Relaxed surfaces of BaS3Ac2ThGe (P4/mmm)

Miller indices refer to the conventional cell with roughly a = 4.4 Å, c = 12.3 Å. A slab's termination, or an adsorbate's site, needn't be the most stable one. Unless it was free, the lattice is the bulk crystal's, which may come from another functional.

A (001) slab with BaS beyond the crystal's formula (Ac2Ba2GeS4Th), relaxed in r2SCAN:
10
Lattice="4.3535 0 0 0 4.3535 0 0 0 28.2196" pbc="T T F"
Ba 0 0 7.912
S 2.177 2.177 7.951
S 0 0 11.048
Ac 2.177 2.177 11.065
Th 0 0 14.11
Ge 2.177 2.177 14.11
S 0 0 17.171
Ac 2.177 2.177 17.155
Ba 0 0 20.308
S 2.177 2.177 20.269

A (001) slab with Ac2GeS2Th beyond the crystal's formula (Ac4BaGe2S5Th2), relaxed in r2SCAN:
14
Lattice="4.3535 0 0 0 4.3535 0 0 0 34.3364" pbc="T T F"
S 0 0 7.891
Ac 2.177 2.177 8.014
Th 0 0 10.974
Ge 2.177 2.177 10.969
S 0 0 13.987
Ac 2.177 2.177 14.007
Ba 0 0 17.168
S 2.177 2.177 17.168
S 0 0 20.35
Ac 2.177 2.177 20.329
Th 0 0 23.362
Ge 2.177 2.177 23.368
Ac 2.177 2.177 26.323
S 0 0 26.445

A (001) slab with Ac2BaS3 beyond the crystal's formula (Ac4Ba2GeS6Th), relaxed in r2SCAN:
14
Lattice="4.3535 0 0 0 4.3535 0 0 0 34.5986" pbc="T T F"
S 0 0 7.9
Ac 2.177 2.177 8.166
Ba 0 0 11.128
S 2.177 2.177 11.081
Ac 2.177 2.177 14.232
S 0 0 14.309
Th 0 0 17.299
Ge 2.177 2.177 17.299
S 0 0 20.29
Ac 2.177 2.177 20.367
Ba 0 0 23.47
S 2.177 2.177 23.518
Ac 2.177 2.177 26.432
S 0 0 26.699
